Relaxed structures: Pm-3m KNiF3(100) on R-3c LaAlO3(01-12)

1 cell of KNiF3(100) on 1 of LaAlO3(01-12), with [01-1] along [01-1-1]; the film is strained by −4.8% and −5.0% in the plane and +3.6% along its normal. The learned potential PET-MAD placed the film on the substrate, for up to three pairs of terminations. DFT then relaxed up to 6 Å on each side of the interface, with the rest of the substrate held and the rest of the film rigid, and the same atoms of each slab alone.

The interface (10 Al, 30 F, 10 K, 10 La, 10 Ni and 30 O atoms), relaxed in r2SCAN+rVV10:
100
Lattice="5.3394 0 0 0 5.3496 0 0 0 53.76" pbc="T T F"
O 5.307 0.325 7.144
La 5.307 2.429 7.416
O 1.272 3.896 8.937
O 3.967 3.921 8.927
Al 5.299 5.266 8.936
O 1.316 1.389 9.178
O 3.975 1.41 9.18
Al 2.634 2.71 9.261
La 2.624 0.03 10.876
O 5.309 5.194 10.908
La 5.296 2.684 11.001
O 2.642 2.849 11.029
O 3.899 1.262 12.749
O 1.229 1.413 12.749
Al 5.309 0 12.856
Al 2.639 2.675 12.856
O 4.049 3.937 12.962
O 1.38 4.087 12.962
La 2.644 0 14.745
O 5.314 0.15 14.745
O 2.644 2.524 14.745
La 5.314 2.675 14.745
O 1.239 3.937 16.528
O 3.909 4.087 16.528
Al 5.319 0 16.635
Al 2.649 2.675 16.635
O 1.39 1.262 16.741
O 4.06 1.413 16.741
La 2.654 0 18.524
La 5.324 2.675 18.524
O 2.654 2.825 18.524
O 5.324 5.199 18.524
O 3.919 1.262 20.308
O 1.249 1.413 20.308
Al 5.329 0.005 20.428
Al 2.66 2.675 20.394
O 4.066 3.949 20.526
O 1.398 4.095 20.54
O 2.664 2.505 22.243
La 0.005 2.678 22.277
O 5.326 0.158 22.365
La 2.674 5.335 22.401
Al 2.671 2.661 24.012
O 1.335 3.959 24.087
O 3.997 3.96 24.102
Al 5.337 0.035 24.311
O 1.327 1.442 24.337
O 4.015 1.444 24.333
La 0.007 2.76 25.883
O 0.004 5.08 26.097
F 1.592 1.092 28.038
F 4.291 1.642 27.991
Ni 5.334 5.306 27.987
F 1.063 3.641 28.171
F 3.741 4.175 28.187
Ni 2.672 2.619 28.302
K 2.629 5.297 30.221
F 5.315 5.349 30.18
F 2.654 2.597 30.264
K 5.307 2.64 30.274
F 1.302 1.306 32.297
F 3.97 1.284 32.3
Ni 2.648 2.631 32.309
F 1.324 3.981 32.266
F 3.992 3.961 32.272
Ni 5.317 5.31 32.251
F 2.648 2.633 34.332
K 5.318 2.633 34.332
K 2.648 5.308 34.332
F 5.318 5.308 34.332
F 1.313 1.295 36.389
F 3.983 1.295 36.389
Ni 2.648 2.633 36.389
F 1.313 3.97 36.389
F 3.983 3.97 36.389
Ni 5.318 5.308 36.389
F 2.648 2.633 38.447
K 5.318 2.633 38.447
K 2.648 5.308 38.447
F 5.318 5.308 38.447
F 1.313 1.295 40.505
F 3.983 1.295 40.505
Ni 2.648 2.633 40.505
F 1.313 3.97 40.505
F 3.983 3.97 40.505
Ni 5.318 5.308 40.505
F 2.647 2.634 42.543
K 5.317 2.634 42.542
K 2.646 5.308 42.545
F 5.316 5.309 42.543
F 1.31 1.298 44.582
F 3.979 1.292 44.584
Ni 2.647 2.634 44.592
F 1.315 3.973 44.583
F 3.984 3.968 44.582
Ni 5.318 5.308 44.591
F 2.647 2.635 46.627
K 5.318 2.635 46.593
K 2.651 5.312 46.595
F 5.316 5.309 46.627

The strained slab of Pm-3m KNiF3(100) alone (30 F, 10 K and 10 Ni atoms), relaxed in r2SCAN+rVV10:
50
Lattice="5.3394 0 0 0 5.3496 0 0 0 32" pbc="T T F"
F 1.484 1.133 6.735
F 4.154 1.445 6.734
F 1.173 3.809 6.737
F 3.841 4.12 6.736
Ni 2.663 2.626 6.837
Ni 5.332 5.301 6.837
F 2.663 2.626 8.844
K 5.332 2.627 8.781
K 2.663 5.301 8.781
F 5.332 5.302 8.844
F 3.811 1.103 10.886
F 1.141 1.476 10.886
Ni 2.663 2.627 10.897
F 4.184 3.778 10.886
F 1.515 4.151 10.886
Ni 5.332 5.302 10.897
F 2.663 2.627 12.948
K 5.333 2.627 12.948
K 2.663 5.302 12.948
F 5.333 5.302 12.948
F 1.328 1.29 15.006
F 3.998 1.29 15.006
Ni 2.663 2.627 15.006
F 1.328 3.965 15.006
F 3.998 3.965 15.006
Ni 5.333 5.302 15.006
F 2.663 2.627 17.064
K 5.333 2.627 17.064
K 2.663 5.302 17.064
F 5.333 5.302 17.064
F 1.328 1.29 19.121
F 3.998 1.29 19.121
Ni 2.663 2.627 19.121
F 1.328 3.965 19.121
F 3.998 3.965 19.121
Ni 5.333 5.302 19.121
F 2.662 2.628 21.16
K 5.332 2.628 21.159
K 2.661 5.303 21.161
F 5.331 5.303 21.159
F 1.325 1.293 23.198
F 3.994 1.286 23.2
Ni 2.662 2.628 23.208
F 1.33 3.967 23.2
F 3.999 3.963 23.198
Ni 5.333 5.303 23.207
F 2.661 2.629 25.243
K 5.333 2.63 25.209
K 2.666 5.307 25.211
F 5.331 5.304 25.243

The interface (10 Al, 30 F, 10 K, 10 La, 10 Ni and 30 O atoms), relaxed in r2SCAN+rVV10:
100
Lattice="5.3394 0 0 0 5.3496 0 0 0 53.76" pbc="T T F"
O 5.307 0.325 6.903
La 5.307 2.429 7.175
O 1.272 3.896 8.696
O 3.967 3.921 8.686
Al 5.299 5.266 8.695
O 1.316 1.389 8.936
O 3.975 1.41 8.939
Al 2.634 2.71 9.02
La 2.624 0.03 10.635
O 5.309 5.194 10.667
La 5.296 2.684 10.76
O 2.642 2.849 10.788
O 3.899 1.262 12.508
O 1.229 1.413 12.508
Al 5.309 0 12.615
Al 2.639 2.675 12.615
O 4.049 3.937 12.721
O 1.38 4.087 12.721
La 2.644 0 14.504
O 5.314 0.15 14.504
O 2.644 2.524 14.504
La 5.314 2.675 14.504
O 1.239 3.937 16.287
O 3.909 4.087 16.287
Al 5.319 0 16.394
Al 2.649 2.675 16.394
O 1.39 1.262 16.5
O 4.06 1.413 16.5
La 2.654 0 18.283
La 5.324 2.675 18.283
O 2.654 2.825 18.283
O 5.324 5.199 18.283
O 3.919 1.262 20.066
O 1.249 1.413 20.066
Al 5.328 0.006 20.189
Al 2.66 2.674 20.152
O 4.064 3.949 20.285
O 1.396 4.094 20.299
O 2.664 2.5 21.999
La 0.002 2.678 22.029
O 5.325 0.165 22.129
La 2.672 5.335 22.158
Al 2.668 2.656 23.765
O 1.333 3.955 23.84
O 3.982 3.969 23.849
Al 5.335 0.056 24.097
O 1.333 1.439 24.105
O 4.017 1.455 24.105
La 0.004 2.841 25.609
O 0.003 5.039 25.885
F 0.064 2.725 28.222
K 0.069 0.073 28.397
F 2.737 0.107 28.429
K 2.733 2.778 28.49
Ni 2.738 0.087 30.406
F 1.394 1.425 30.437
F 4.062 1.445 30.438
Ni 0.068 2.758 30.405
F 1.412 4.077 30.419
F 4.084 4.097 30.418
K 0.07 0.086 32.473
F 2.739 0.081 32.471
F 0.07 2.765 32.463
K 2.74 2.76 32.485
Ni 2.74 0.085 34.522
F 1.406 1.423 34.522
F 4.075 1.423 34.522
Ni 0.071 2.76 34.522
F 1.406 4.098 34.522
F 4.075 4.098 34.522
K 0.071 0.085 36.579
F 2.74 0.085 36.579
F 0.071 2.76 36.579
K 2.74 2.76 36.579
Ni 2.74 0.085 38.637
F 1.406 1.423 38.637
F 4.075 1.423 38.637
Ni 0.071 2.76 38.637
F 1.406 4.098 38.637
F 4.075 4.098 38.637
K 0.071 0.085 40.695
F 2.74 0.085 40.695
F 0.071 2.76 40.695
K 2.74 2.76 40.695
Ni 2.742 0.085 42.726
F 1.408 1.424 42.74
F 4.078 1.421 42.738
Ni 0.07 2.761 42.727
F 1.402 4.101 42.739
F 4.072 4.095 42.74
K 0.072 0.087 44.815
F 2.739 0.087 44.761
F 0.07 2.761 44.761
K 2.742 2.764 44.813
Ni 2.742 0.088 46.74
Ni 0.07 2.762 46.74
F 1.413 1.432 46.875
F 4.082 1.417 46.874
F 1.398 4.108 46.872
F 4.065 4.088 46.875

The strained slab of Pm-3m KNiF3(100) alone (30 F, 10 K and 10 Ni atoms), relaxed in r2SCAN+rVV10:
50
Lattice="5.3394 0 0 0 5.3496 0 0 0 32" pbc="T T F"
F 2.744 0.084 6.732
F 0.075 2.758 6.731
K 0.075 0.085 6.8
K 2.745 2.759 6.801
Ni 2.744 0.084 8.771
F 1.29 1.301 8.795
F 3.96 1.54 8.794
Ni 0.075 2.758 8.771
F 1.529 3.976 8.794
F 4.199 4.215 8.793
F 2.745 0.084 10.835
F 0.075 2.759 10.835
K 0.075 0.084 10.857
K 2.745 2.759 10.857
Ni 2.745 0.084 12.887
F 1.41 1.422 12.887
F 4.08 1.422 12.887
Ni 0.076 2.759 12.887
F 1.41 4.096 12.887
F 4.08 4.096 12.887
K 0.076 0.084 14.944
F 2.745 0.084 14.944
F 0.076 2.759 14.944
K 2.745 2.759 14.944
Ni 2.745 0.084 17.002
F 1.41 1.422 17.002
F 4.08 1.422 17.002
Ni 0.076 2.759 17.002
F 1.41 4.096 17.002
F 4.08 4.096 17.002
K 0.076 0.084 19.06
F 2.745 0.084 19.06
F 0.076 2.759 19.06
K 2.745 2.759 19.06
Ni 2.747 0.084 21.092
F 1.413 1.423 21.105
F 4.083 1.419 21.103
Ni 0.075 2.76 21.092
F 1.407 4.099 21.105
F 4.077 4.093 21.105
F 2.744 0.086 23.126
F 0.075 2.76 23.126
K 0.077 0.086 23.18
K 2.747 2.763 23.178
Ni 2.747 0.087 25.105
Ni 0.075 2.76 25.105
F 1.418 1.431 25.24
F 4.087 1.416 25.239
F 1.403 4.107 25.237
F 4.07 4.087 25.24
